Relaxed surfaces of Ta21S3Se4 (Cm)

Miller indices refer to the conventional cell with roughly a = 9.4 Å, b = 9.4 Å, c = 11.7 Å, beta = 101.7°. A slab's termination, or an adsorbate's site, needn't be the most stable one. Unless it was free, the lattice is the bulk crystal's, which may come from another functional.

A (001) slab (3 S, 4 Se and 21 Ta atoms), relaxed in r2SCAN with the first 12 atoms held:
28
Lattice="6.6727 0 0 0.0032 6.6727 0 0 0 24.2832" pbc="T T F"
Ta 3.277 3.275 10.374
Ta 6.6 3.276 10.374
Ta 3.279 6.599 10.374
Ta 6.605 6.602 10.384
Ta 1.607 1.606 11.963
Ta 4.94 1.605 11.974
Ta 1.607 4.939 11.974
Ta 4.937 4.935 11.99
Ta 3.252 3.25 13.612
Ta 6.632 3.259 13.569
Ta 3.262 6.63 13.569
Ta 6.623 6.619 13.609
Se 3.27 3.268 7.48
Se 6.608 3.267 7.491
Se 3.27 6.606 7.491
Se 6.609 6.606 7.494
Ta 1.604 1.603 8.743
Ta 4.935 1.603 8.744
Ta 1.605 4.934 8.744
Ta 4.936 4.934 8.745
Ta 1.567 1.567 15.295
Ta 4.978 1.577 15.279
Ta 1.579 4.978 15.279
Ta 4.968 4.966 15.262
S 3.273 3.271 16.292
S 6.607 3.288 16.278
S 3.292 6.606 16.278
Ta 6.59 6.587 16.679

A (021) slab (9 S, 12 Se and 63 Ta atoms), relaxed in r2SCAN with the first 40 atoms held:
84
Lattice="9.4389 0 0 2.5861 12.3499 0 0 0 29.1941" pbc="T T F"
Se 2.453 1.677 11.81
Se 7.201 1.723 11.828
Ta 4.861 8.242 11.944
Ta 9.58 8.223 11.99
Ta 9.574 2.827 12.285
Ta 4.822 2.901 12.316
Ta 2.526 9.844 12.592
Ta 7.245 9.815 12.662
Ta 2.5 4.379 12.926
Ta 7.206 4.388 12.93
S 9.632 10.702 12.935
S 4.913 10.665 13.025
Ta 9.578 5.848 13.533
Ta 4.848 5.872 13.543
Se 4.836 0.766 14.023
Se 9.556 0.792 13.959
Ta 2.464 7.371 14.163
Ta 7.23 7.368 14.162
Ta 7.202 1.948 14.49
Ta 2.482 1.96 14.462
Ta 4.84 8.856 14.777
Ta 9.498 8.999 14.836
Ta 4.851 3.482 15.097
Ta 9.57 3.474 15.115
S 2.498 9.829 15.179
Ta 7.021 10.348 15.394
Ta 2.495 4.957 15.716
Ta 7.215 4.956 15.718
Se 9.758 12.225 16.169
Se 5.068 12.271 16.188
Ta 4.861 6.421 16.349
Ta 9.58 6.44 16.303
Ta 4.855 1.025 16.644
Ta 9.541 1.1 16.675
Ta 2.526 8.013 17.022
Ta 7.245 8.042 16.951
Ta 2.487 2.587 17.29
Ta 7.219 2.577 17.286
S 4.913 8.9 17.294
S 9.632 8.863 17.385
Se 2.486 4.138 7.215
Se 7.2 4.07 7.207
Ta 4.853 4.802 8.112
Ta 9.555 4.768 8.139
Ta 2.479 6.324 8.696
Ta 7.221 6.276 8.674
Ta 4.871 7.609 9.284
Ta 9.554 7.613 9.298
Se 9.56 2.447 9.571
Se 4.835 2.631 9.596
Ta 7.209 9.035 9.845
Ta 2.515 9.197 9.826
Ta 7.232 3.737 10.045
Ta 2.451 3.761 10.06
S 7.256 11.464 10.376
Ta 9.622 10.554 10.506
Ta 4.858 10.609 10.562
Ta 2.519 11.899 10.618
Ta 4.844 5.275 10.761
Ta 9.571 5.256 10.773
Ta 7.214 6.734 11.421
Ta 2.494 6.784 11.417
Ta 4.853 4.079 17.843
Ta 9.579 4.085 17.841
Ta 2.503 5.593 18.504
Ta 7.223 5.584 18.492
Ta 2.431 0.336 18.817
Ta 7.261 0.308 18.794
Se 7.431 11.543 18.775
Ta 4.811 7.186 19.18
Ta 9.637 7.151 19.19
Ta 9.569 1.722 19.433
Ta 4.84 1.778 19.438
S 7.225 8.071 19.552
Ta 2.504 8.602 19.618
Se 2.686 11.382 19.707
Ta 2.481 3.193 19.933
Ta 7.231 3.193 19.939
Ta 4.84 4.582 20.563
Ta 9.599 4.588 20.563
Ta 7.221 6.099 21.112
Ta 2.503 6.375 21.118
S 4.905 6.723 21.805
S 9.539 6.712 21.818

A (021) slab (15 S, 20 Se and 105 Ta atoms), relaxed in r2SCAN with the first 40 atoms held:
140
Lattice="9.4389 0 0 2.5861 12.3499 0 0 0 37.9131" pbc="T T F"
Se 9.758 12.225 16.169
Se 5.068 12.271 16.188
Ta 4.861 6.421 16.349
Ta 9.58 6.44 16.303
Ta 4.855 1.025 16.644
Ta 9.541 1.1 16.675
Ta 2.526 8.013 17.022
Ta 7.245 8.042 16.951
Ta 2.487 2.587 17.29
Ta 7.219 2.577 17.286
S 4.913 8.9 17.294
S 9.632 8.863 17.385
Ta 4.858 4.046 17.893
Ta 9.567 4.07 17.903
Se 7.422 11.34 18.318
Se 2.703 11.314 18.382
Ta 2.511 5.567 18.521
Ta 7.184 5.57 18.523
Ta 2.482 0.147 18.85
Ta 7.202 0.158 18.822
Ta 9.559 7.054 19.136
Ta 4.779 7.197 19.195
Ta 4.851 1.673 19.475
Ta 9.57 1.68 19.456
S 7.218 8.027 19.538
Ta 2.301 8.547 19.753
Ta 2.495 3.154 20.078
Ta 7.215 3.155 20.076
Se 5.039 10.423 20.529
Se 9.787 10.469 20.548
Ta 4.861 4.638 20.663
Ta 9.58 4.619 20.709
Ta 2.721 11.573 21.004
Ta 7.408 11.648 21.035
Ta 2.526 6.24 21.311
Ta 7.245 6.211 21.381
Ta 2.5 0.775 21.645
Ta 7.206 0.785 21.649
S 4.913 7.061 21.744
S 9.632 7.099 21.654
Se 7.21 4.314 7.229
Se 2.499 4.357 7.237
Ta 4.86 5.003 8.164
Ta 9.572 4.962 8.191
Ta 2.49 6.491 8.802
Ta 7.238 6.464 8.778
Se 9.564 2.506 9.438
Ta 4.877 7.764 9.439
Ta 9.591 7.773 9.448
Se 4.837 2.747 9.521
Ta 2.438 3.824 10.025
Ta 7.25 3.798 10.016
Ta 7.257 9.167 10.04
Ta 2.532 9.398 10.02
S 7.289 11.596 10.476
Ta 4.903 10.788 10.744
Ta 9.667 10.784 10.722
Ta 2.586 12.178 10.656
Ta 4.851 5.345 10.806
Ta 9.579 5.333 10.823
Ta 7.23 6.809 11.517
Ta 2.505 6.873 11.5
Se 2.45 1.643 11.67
Se 7.196 1.633 11.664
Ta 9.546 2.756 12.141
Ta 4.87 8.336 12.082
Ta 9.608 8.344 12.122
Ta 4.823 2.877 12.224
Ta 2.554 10.11 12.692
Ta 7.274 9.934 12.794
Ta 2.483 4.36 12.887
Ta 7.21 4.356 12.892
S 4.969 10.755 13.204
S 9.601 10.795 13.158
Ta 9.581 5.849 13.579
Ta 4.847 5.865 13.576
Se 9.535 0.759 13.874
Se 4.822 0.79 13.974
Ta 2.468 7.409 14.199
Ta 7.234 7.401 14.22
Ta 7.199 1.925 14.405
Ta 2.454 1.962 14.386
Ta 4.82 8.86 14.825
Ta 9.523 9.027 14.906
Ta 4.85 3.468 15.074
Ta 9.561 3.452 15.087
S 2.511 9.856 15.251
Ta 6.947 10.372 15.538
Ta 2.494 4.944 15.702
Ta 7.214 4.946 15.702
Ta 9.573 2.258 22.247
Ta 4.85 2.277 22.258
Se 2.703 9.558 22.723
Ta 2.476 3.801 22.845
Se 7.434 9.5 22.848
Ta 7.226 3.798 22.879
Ta 5.077 10.678 23.22
Ta 9.779 10.694 23.259
Ta 4.839 5.308 23.512
Ta 9.5 5.422 23.543
Ta 2.719 12.238 23.824
Ta 7.431 12.228 23.821
S 2.491 6.283 23.885
Ta 7.04 6.836 24.016
Ta 2.494 1.4 24.396
Ta 7.212 1.401 24.406
Ta 4.867 2.892 25.03
Ta 9.562 2.933 25.004
Se 5.032 8.653 25.083
Se 9.808 8.666 25.089
Ta 7.433 9.753 25.517
Ta 2.701 9.964 25.479
Ta 2.5 4.454 25.639
Ta 7.221 4.564 25.648
Ta 5.073 11.408 25.997
Ta 9.797 11.403 26.009
S 4.829 5.39 26.067
S 9.616 5.39 26.081
Ta 0.136 0.586 26.544
Ta 4.849 0.568 26.545
Ta 2.497 2.094 27.183
Ta 7.218 2.1 27.175
Se 7.422 8.052 27.749
Ta 5.024 9.208 27.655
Ta 9.82 9.18 27.66
Ta 4.817 3.674 27.884
Ta 9.631 3.667 27.881
S 7.22 4.59 28.236
Ta 2.514 5.142 28.227
Ta 2.712 10.609 28.197
Ta 7.42 10.668 28.209
Se 2.672 7.914 28.511
Ta 5.059 12.082 28.649
Ta 9.814 12.086 28.661
Ta 4.823 1.131 29.262
Ta 9.606 1.139 29.262
Ta 7.218 2.627 29.799
Ta 2.499 2.969 29.794
S 4.901 3.268 30.509
S 9.537 3.263 30.514

A (100) slab (9 S, 12 Se and 63 Ta atoms), relaxed in r2SCAN with the first 28 atoms held:
84
Lattice="9.4344 0 0 0 11.6112 0 0 0 28.2082" pbc="T T F"
Se 0 2.243 12.127
Se 4.717 2.2 12.089
Ta 2.374 3.448 12.352
Ta 7.06 3.448 12.352
Ta 0 5.078 12.662
Ta 4.717 5.065 12.673
Ta 2.36 6.639 12.962
Ta 7.074 6.639 12.962
Ta 4.717 8.255 13.233
Ta 0 8.243 13.278
Ta 2.321 9.9 13.602
Ta 7.114 9.9 13.602
Ta 0 11.451 13.664
S 4.717 10.863 13.755
Se 2.324 1.765 14.433
Se 7.11 1.765 14.433
Ta 0 2.982 14.679
Ta 4.717 3.067 14.662
Ta 2.369 4.633 14.984
Ta 7.066 4.633 14.984
Ta 0 6.194 15.283
Ta 4.717 6.222 15.277
Ta 2.334 7.772 15.58
Ta 7.101 7.772 15.58
Ta 0 9.56 15.831
Ta 4.717 9.397 15.863
S 2.407 10.369 16.119
S 7.027 10.369 16.119
Se 0 3.707 7.091
Se 4.717 3.55 7.203
Ta 2.352 4.517 7.91
Ta 7.083 4.517 7.91
Ta 0 6.133 8.137
Ta 4.717 6.107 8.153
Ta 2.365 7.542 8.506
Ta 7.07 7.542 8.506
Ta 0 9.048 8.714
S 0 11.537 8.732
Ta 4.717 9.279 8.752
Ta 4.717 0.514 8.855
Ta 2.384 10.802 9.165
Ta 7.05 10.802 9.165
Se 2.41 2.548 9.691
Se 7.025 2.548 9.691
Ta 0 3.907 9.949
Ta 4.717 3.818 9.97
Ta 2.356 5.519 10.389
Ta 7.078 5.519 10.389
Ta 0 7.115 10.728
Ta 4.717 7.143 10.697
Ta 2.385 8.711 10.992
Ta 7.049 8.711 10.992
Ta 0 10.299 11.223
Ta 4.717 10.592 11.209
S 2.263 11.324 11.581
S 7.171 11.324 11.581
Se 0 1.276 16.742
Se 4.717 1.303 16.822
Ta 2.335 2.52 17.053
Ta 7.099 2.52 17.053
Ta 0 4.188 17.271
Ta 4.717 4.199 17.263
Ta 2.364 5.79 17.526
Ta 7.071 5.79 17.526
Ta 0 7.402 17.859
Ta 4.717 7.395 17.88
Ta 2.402 9.069 18.242
Ta 7.032 9.069 18.242
S 0 10.025 18.414
Ta 4.717 10.552 18.382
Ta 0 2.298 19.198
Ta 4.717 2.32 19.243
Se 2.378 1.189 19.586
Se 7.056 1.189 19.586
Ta 2.345 3.869 19.562
Ta 7.09 3.869 19.562
Ta 4.717 5.336 19.748
Ta 0 5.353 19.757
Ta 2.388 6.818 20.107
Ta 7.046 6.818 20.107
Ta 0 8.421 20.333
Ta 4.717 8.705 20.299
S 2.317 9.151 20.91
S 7.117 9.151 20.91

A (20-1) slab (9 S, 12 Se and 63 Ta atoms), relaxed in r2SCAN with the first 28 atoms held:
84
Lattice="9.4344 0 0 -4.7172 11.7028 0 0 0 28.2644" pbc="T T F"
Ta 4.717 10.552 12.109
S -2.31 11.409 12.053
S 2.31 11.409 12.053
Ta 0 10.415 12.203
Ta -2.383 8.811 12.588
Ta 2.383 8.811 12.588
Ta 4.717 7.244 12.94
Ta 0 7.268 12.924
Ta 2.349 5.693 13.284
Ta 7.086 5.693 13.284
Ta 0 4.127 13.609
Ta 4.717 4.056 13.659
Se 2.393 2.841 13.915
Se 7.041 2.841 13.915
Ta 4.717 0.769 13.973
S 0 0.265 14.29
Ta -2.321 11.023 14.531
Ta 2.321 11.023 14.531
Ta 4.717 9.367 14.844
Ta 0 9.374 14.89
Ta -2.36 7.776 15.236
Ta 2.36 7.776 15.236
Ta 0 6.223 15.579
Ta 4.717 6.216 15.594
Ta 2.374 4.605 15.941
Ta 7.06 4.605 15.941
Se 0 3.409 16.212
Se 4.717 3.354 16.194
S -2.319 10.036 7.219
S 2.319 10.036 7.219
Ta 0 9.338 7.796
Ta 4.717 9.544 7.826
Ta -2.362 7.726 8.096
Ta 2.362 7.726 8.096
Ta 0 6.261 8.476
Ta 4.717 6.274 8.51
Ta 2.373 4.788 8.725
Ta 7.062 4.788 8.725
Se 2.335 2.098 8.77
Se 7.1 2.098 8.77
Ta 0 3.223 9.081
Ta 4.717 3.259 9.13
Ta 4.717 11.526 9.568
S 0 10.991 9.673
Ta -2.41 10.062 9.902
Ta 2.41 10.062 9.902
Ta 0 8.348 10.286
Ta 4.717 8.386 10.311
Ta -2.365 6.768 10.705
Ta 2.365 6.768 10.705
Ta 0 5.169 11.005
Ta 4.717 5.176 11.026
Ta 2.35 3.504 11.262
Ta 7.085 3.504 11.262
Se 0 2.228 11.493
Se 4.717 2.301 11.588
S 2.385 0.803 16.551
S 7.049 0.803 16.551
Ta 0 11.627 16.696
Ta 0 0.032 16.866
Ta -2.362 9.916 17.136
Ta 2.362 9.916 17.136
Ta 0 8.297 17.447
Ta 4.717 8.379 17.446
Ta -2.372 6.741 17.835
Ta 2.372 6.741 17.835
Ta 0 5.036 18.315
Ta 4.717 5.163 18.307
Se 2.315 3.781 18.604
Se 7.119 3.781 18.604
Ta 2.341 0.326 18.953
Ta 7.094 0.326 18.953
Ta 0 1.633 19.187
S 4.717 1.118 19.341
Ta 0 10.346 19.306
Ta 4.717 10.518 19.383
Ta -2.34 8.829 19.653
Ta 2.34 8.829 19.653
Ta 4.717 7.468 20.035
Ta 0 7.389 20.062
Ta 2.352 5.826 20.339
Ta 7.083 5.826 20.339
Se 0 4.905 21.108
Se 4.717 5.081 21.166

A (111) slab (6 S, 8 Se and 42 Ta atoms), relaxed in r2SCAN with the first 22 atoms held:
56
Lattice="6.6727 0 0 -1.512 14.0426 0 0 0 27.2565" pbc="T T F"
Ta 3.417 13.57 11.616
Ta 0.086 13.599 11.71
Ta 1.747 11.238 12.038
Ta 5.107 11.277 12.052
Ta 0.095 8.973 12.442
Ta 3.428 8.982 12.448
Ta 1.765 6.709 12.873
Ta 5.088 6.708 12.874
Ta 0.096 4.411 13.25
Ta 3.407 4.453 13.276
S 1.836 13.403 13.571
Ta 4.959 13.984 13.81
Se 1.725 2.387 13.89
Se 5.09 2.436 13.9
Ta 3.477 11.687 14.378
Ta 0.039 11.777 14.383
Ta 5.12 9.315 14.721
Ta 1.74 9.355 14.739
Ta 0.095 7.04 15.158
Ta 3.425 7.055 15.163
Ta 1.767 4.773 15.574
Ta 5.093 4.779 15.583
Ta 5.124 10.645 7.617
Ta 1.711 10.663 7.616
Ta 0.085 8.483 7.875
Ta 3.418 8.533 7.892
Se 1.754 6.447 8.352
Se 5.086 6.45 8.356
Ta -1.268 13.071 9.269
Ta 1.499 13.08 9.329
Ta 0.098 10.821 9.829
Ta 3.429 10.992 9.759
Ta 1.781 8.659 10.134
Ta 5.077 8.657 10.145
S -0.103 1.016 10.549
Ta 0.089 6.342 10.513
Ta 3.416 6.357 10.513
S 3.278 1.101 10.619
Se 1.753 4.389 11.156
Se 5.089 4.402 11.153
Ta 0.091 2.587 16.001
Ta 3.445 2.608 15.969
S 5.108 11.448 16.305
S 1.752 11.496 16.373
Se 5.197 0.73 16.708
Ta 3.447 9.692 17.12
Ta 0.086 9.693 17.152
Ta 5.108 7.378 17.304
Ta 1.765 7.337 17.393
Ta 3.508 5.146 17.854
Ta 0.035 5.162 17.87
Se 1.77 3.135 17.963
S 1.813 9.338 19.106
Ta 5.075 9.67 19.319
Ta 3.612 7.537 19.442
Ta -0.051 7.603 19.453

A (010) slab (9 S, 12 Se and 63 Ta atoms), relaxed in r2SCAN with the first 28 atoms held:
84
Lattice="9.4389 0 0 -2.1333 11.4135 0 0 0 26.7417" pbc="T T F"
Se 4.836 1.818 12.181
Ta 2.482 3.089 12.231
Ta 7.202 3.089 12.201
Ta 0.131 4.738 12.206
Ta 4.851 4.738 12.226
Ta 2.495 6.338 12.217
Ta 7.215 6.338 12.215
Ta 0.141 7.933 12.241
Ta 4.861 7.933 12.191
Ta 2.526 9.661 12.178
S 0.194 10.585 12.167
Se 0.117 1.818 12.251
Ta 7.245 9.661 12.254
S 4.913 10.585 12.265
Se 2.453 1.814 14.575
Se 7.201 1.864 14.575
Ta 0.135 3.059 14.575
Ta 4.822 3.139 14.575
Ta 2.5 4.738 14.575
Ta 7.206 4.748 14.575
Ta 0.139 6.327 14.575
Ta 4.848 6.354 14.575
Ta 2.464 7.976 14.575
Ta 7.23 7.973 14.575
Ta 4.84 9.582 14.575
Ta 0.059 9.737 14.575
S 2.498 10.636 14.575
Ta 7.021 11.197 14.575
Se 0.107 2.316 6.999
Se 4.825 2.247 7.058
S 0.105 10.319 7.212
S 4.914 10.337 7.239
Ta 2.467 3.312 7.625
Ta 7.19 3.285 7.624
Ta 0.121 4.901 7.577
Ta 4.835 4.882 7.555
Ta 0.159 7.892 7.599
Ta 4.836 7.901 7.614
Ta 2.491 6.366 7.671
Ta 7.207 6.376 7.659
Ta 7.223 9.521 7.654
Ta 2.512 9.766 7.734
Se 2.498 1.78 9.776
Se 7.113 1.757 9.779
Ta 0.099 3.103 9.774
Ta 4.827 3.056 9.778
Ta 0.188 9.722 9.839
Ta 7.216 4.749 9.888
Ta 2.472 4.757 9.899
Ta 0.138 6.385 9.94
Ta 4.847 6.36 9.931
Ta 2.508 8.021 9.886
Ta 7.218 8.008 9.891
Ta 4.826 9.775 9.859
S 7.25 10.686 9.859
Ta 2.478 11.228 9.948
S 4.954 10.639 16.839
Se 0.108 1.771 16.942
Ta 0.136 4.733 16.894
Ta 4.845 4.728 16.901
Ta 7.218 6.341 16.856
Ta 2.5 6.385 16.875
Ta 0.157 7.981 16.873
Ta 4.863 7.963 16.897
Ta 7.261 9.685 16.891
S 0.156 10.645 16.907
Ta 2.477 3.046 17.01
Ta 7.185 3.025 17.025
Ta 2.535 9.774 16.988
Se 4.815 1.714 17.081
Ta 0.124 6.349 19.121
Ta 4.878 6.34 19.131
Ta 0.206 9.556 19.112
Ta 4.872 9.591 19.09
Ta 4.843 3.242 19.192
Ta 0.114 3.286 19.152
Ta 2.488 4.899 19.204
Ta 7.209 4.86 19.212
Ta 7.223 7.877 19.167
Ta 2.525 8.012 19.225
Ta 2.541 10.79 19.529
S 7.263 10.347 19.583
Se 7.193 2.232 19.747
Se 2.48 2.267 19.757

A (110) slab (6 S, 8 Se and 42 Ta atoms), relaxed in r2SCAN with the first 20 atoms held:
56
Lattice="6.6727 0 0 -1.5088 11.5127 0 0 0 27.7143" pbc="T T F"
S 1.839 10.699 11.527
Ta 4.962 11.325 11.464
Ta 0.096 3.02 12.188
Ta 3.412 3.05 12.194
Ta 0.098 6.26 12.619
Ta 3.431 6.271 12.619
Ta 0.042 9.647 13.009
Ta 3.48 9.566 13.048
Se 1.735 1.571 13.649
Se 5.112 1.576 13.642
Ta 1.768 4.466 14.065
Ta 5.091 4.466 14.066
Ta 5.123 7.635 14.467
Ta 1.743 7.679 14.464
S 1.767 10.313 14.837
S 5.108 10.253 14.903
Ta 0.099 2.616 15.48
Ta 3.41 2.666 15.483
Ta 0.099 5.834 15.925
Ta 3.429 5.85 15.922
Ta 5.121 5.44 7.628
Ta 1.718 5.475 7.614
Ta 5.421 8.377 7.899
Ta 1.514 8.438 7.979
S 5.059 10.738 7.993
S 1.775 10.88 8.089
Ta 0.104 3.66 8.87
Ta 3.404 3.706 8.854
Ta 3.437 6.789 9.333
Ta 0.106 6.668 9.473
Ta 0.059 10.045 9.748
Ta 3.457 9.959 9.689
Se 5.1 2.062 10.224
Se 1.716 2.015 10.262
Ta 1.791 4.9 10.749
Ta 5.075 4.902 10.756
Ta 1.767 8.11 11.21
Ta 5.105 8.167 11.211
Ta 3.425 9.081 16.342
Ta 0.111 9.29 16.515
Se 1.723 1.093 16.923
Se 5.098 1.128 16.961
Ta 1.753 4.012 17.37
Ta 5.097 4.006 17.362
Ta 1.735 7.198 17.79
Ta 5.142 7.259 17.764
S 2.046 9.752 18.272
Ta 4.56 10.539 18.611
Ta 3.363 2.054 18.727
Ta 0.075 2.121 18.776
Ta 0.085 5.365 19.032
Ta 3.449 5.366 19.027
Ta -0.052 9.051 19.346
Ta 3.59 8.244 19.602
Se 1.591 0.341 20.028
Se 5.033 0.941 20.346

A (11-2) slab (9 S, 12 Se and 63 Ta atoms), relaxed in r2SCAN with the first 44 atoms held:
84
Lattice="6.6727 0 0 -1.5024 16.4435 0 0 0 30.7378" pbc="T T F"
Ta 1.756 13.997 11.725
S 3.276 1.817 12.082
S -0.056 1.835 12.169
Se 1.738 7.311 13.778
Se 5.116 7.308 13.77
Ta -0.198 4.508 13.896
Ta 4.932 2.277 13.989
Ta 1.601 2.375 13.973
Ta 0.102 9.404 14.025
Ta 3.414 9.436 13.986
Ta 1.774 11.757 14.003
Ta 5.1 11.767 13.998
Ta 0.104 14.069 14.025
Ta 3.438 14.076 14.016
Ta 1.749 16.397 13.979
Ta 5.129 16.373 14.016
S 3.351 4.187 14.437
Se 1.732 9.745 16.12
Se 5.096 9.762 16.072
Ta 1.554 4.755 16.163
Ta 1.607 0.033 16.331
Ta 4.937 0.041 16.317
Ta -0.05 2.377 16.32
Ta 4.992 4.738 16.251
Ta 1.774 14.168 16.328
Ta 5.098 14.169 16.328
Ta 3.262 2.357 16.356
Ta 0.102 11.799 16.376
Ta 3.419 11.822 16.355
S 3.279 6.621 16.713
S -0.053 6.638 16.8
Se 1.741 12.114 18.409
Se 5.119 12.111 18.402
Ta -0.195 9.312 18.528
Ta 3.279 0.117 18.634
Ta 6.605 0.127 18.629
Ta 4.943 2.436 18.648
Ta -0.038 4.733 18.648
Ta 3.255 4.757 18.611
Ta 4.935 7.081 18.62
Ta 1.604 7.178 18.604
Ta 3.417 14.24 18.618
Ta 1.61 2.429 18.657
Ta 0.105 14.208 18.656
S 1.774 13.302 7.628
S 5.105 13.863 7.714
Ta 1.77 11.574 9.337
Ta 5.116 11.615 9.376
Ta 0.137 13.958 9.415
Ta 3.405 13.954 9.42
Ta 5.104 16.045 9.441
Ta 0.019 9.37 9.525
Ta 3.546 9.362 9.527
Se 1.79 7.327 9.643
S 1.777 15.877 9.792
Se 5.244 5.153 11.3
Ta 0.074 16.368 11.618
Ta 3.474 16.365 11.63
Ta 0.123 7.135 11.7
Ta 3.454 7.159 11.723
Ta 1.782 9.412 11.682
Ta 5.114 9.369 11.722
Ta 0.105 11.657 11.695
Ta 3.439 11.67 11.688
Ta 5.111 13.99 11.73
S 3.406 8.968 19.142
Ta 1.482 9.479 20.511
Se 1.767 14.597 20.741
Se 5.101 14.6 20.725
Ta 5.134 9.363 20.813
Ta 1.633 4.881 20.903
Ta 4.936 4.872 20.899
Ta -0.007 7.226 20.934
Ta 1.605 0.202 21.015
Ta 4.939 0.208 21.01
Ta -0.06 2.571 20.967
Ta 3.279 2.577 20.975
Ta 3.288 7.242 21.038
Ta -0.056 4.986 23.036
Se -0.061 0.711 23.11
Se 3.276 0.71 23.115
Ta 3.28 4.987 23.069
Ta 1.608 2.824 23.195
Ta 4.947 2.822 23.191

A (11-2) slab (15 S, 20 Se and 105 Ta atoms), relaxed in r2SCAN with the first 46 atoms held:
140
Lattice="6.6727 0 0 -1.5024 16.4435 0 0 0 40.0008" pbc="T T F"
Ta 3.262 2.357 16.356
Ta 0.102 11.799 16.376
Ta 3.419 11.822 16.355
S 3.279 6.621 16.713
S -0.053 6.638 16.8
Se 1.741 12.114 18.409
Se 5.119 12.111 18.402
Ta -0.195 9.312 18.528
Ta 3.279 0.117 18.634
Ta 6.605 0.127 18.629
Ta 4.943 2.436 18.648
Ta -0.038 4.733 18.648
Ta 3.255 4.757 18.611
Ta 4.935 7.081 18.62
Ta 1.604 7.178 18.604
Ta 3.417 14.24 18.618
Ta 1.61 2.429 18.657
Ta 0.105 14.208 18.656
S 3.354 8.991 19.068
Se 5.1 14.565 20.704
Ta 1.557 9.559 20.795
Se 1.735 14.548 20.751
Ta 4.941 4.844 20.948
Ta 4.996 9.541 20.883
Ta 1.608 0.159 21.008
Ta 4.924 0.182 20.987
Ta -0.069 2.529 20.96
Ta 3.28 2.528 20.959
Ta 1.611 4.836 20.962
Ta -0.047 7.181 20.952
Ta 3.265 7.161 20.988
S 3.282 11.424 21.345
S -0.05 11.442 21.432
Se 3.247 0.474 23.041
Se 6.625 0.471 23.033
Ta 4.922 2.6 23.249
Ta 3.258 9.561 23.242
Ta 1.607 11.982 23.236
Ta -0.192 14.115 23.159
Ta 1.611 2.568 23.288
Ta -0.064 4.93 23.261
Ta 3.283 4.92 23.266
Ta 1.613 7.233 23.288
Ta 4.947 7.24 23.28
Ta -0.035 9.537 23.279
Ta 4.938 11.884 23.252
S 1.772 13.258 7.671
S 5.109 14.48 7.738
Ta 1.78 11.559 9.398
Ta 0.11 13.928 9.449
Ta 3.436 13.925 9.448
Ta 5.117 11.581 9.461
Ta 0.006 9.359 9.588
Ta 3.561 9.352 9.598
Ta 5.107 16.135 9.607
Se 1.792 7.312 9.652
S 1.77 15.79 9.863
Se 5.209 5.084 11.334
Ta 0.075 7.094 11.656
Ta 3.464 7.122 11.722
Ta 1.784 9.358 11.744
Ta 0.128 16.3 11.702
Ta 3.403 16.301 11.706
Ta 5.118 9.337 11.8
Ta 0.112 11.608 11.769
Ta 3.449 11.621 11.766
Ta 1.772 13.906 11.769
Ta 5.113 13.943 11.764
S -0.067 1.681 11.927
S 3.245 1.837 12.052
Se 1.693 7.038 13.655
Ta -0.223 4.589 13.848
Se 5.099 7.309 13.819
Ta 4.939 2.317 13.914
Ta 1.542 2.399 13.91
Ta 1.759 16.411 14.017
Ta 5.108 16.39 14.041
Ta 0.154 9.315 14.097
Ta 3.395 9.351 14.074
Ta 1.777 11.712 14.069
Ta 5.106 11.729 14.056
Ta 0.107 14.05 14.067
Ta 3.435 14.055 14.06
S 3.292 4.157 14.407
Se 5.102 9.742 16.109
Ta 4.983 4.735 16.207
Ta 1.545 4.759 16.152
Se 1.735 9.693 16.166
Ta 1.597 0.05 16.334
Ta 4.943 0.055 16.323
Ta -0.056 2.403 16.291
Ta 1.772 14.175 16.347
Ta 5.098 14.173 16.348
S 3.356 13.79 23.646
Se -0.056 2.951 25.334
Se 3.241 2.915 25.404
Ta 1.571 14.388 25.364
Ta -0.05 11.99 25.55
Ta 4.971 14.38 25.452
Ta -0.058 7.335 25.616
Ta 3.29 7.336 25.622
Ta 1.616 9.643 25.61
Ta 4.947 9.642 25.603
Ta 3.271 11.97 25.589
Ta 1.629 5 25.668
Ta 4.926 5.004 25.659
S -0.054 16.244 25.9
S 3.275 16.301 25.871
Ta 6.442 0.349 27.742
Ta 3.059 0.548 27.674
Se -0.034 5.332 27.749
Ta 3.259 14.45 27.733
Se 3.26 5.279 27.791
Ta -0.027 14.427 27.775
Ta 1.127 2.716 27.941
Ta -0.054 9.779 27.929
Ta 3.285 9.774 27.942
Ta 1.618 12.091 27.854
Ta 4.95 12.09 27.854
Ta 1.637 7.423 27.963
Ta 4.94 7.442 27.953
S 4.947 2.249 28.352
Ta 2.988 2.697 29.754
Se -0.046 7.837 30.044
Ta 1.63 14.549 30.023
Ta 4.939 14.55 30.015
Ta 1.512 0.431 30.057
Ta 4.7 0.412 30.118
Se 3.287 7.835 30.063
Ta -0.139 2.463 30.213
Ta -0.053 12.265 30.166
Ta 3.287 12.269 30.173
Ta 1.622 9.897 30.292
Ta 4.957 9.897 30.289
Ta -0.055 14.722 32.163
Ta 3.294 14.72 32.203
Se -0.047 10.458 32.366
Se 3.29 10.462 32.37
Ta 1.62 12.575 32.387
Ta 4.959 12.571 32.385
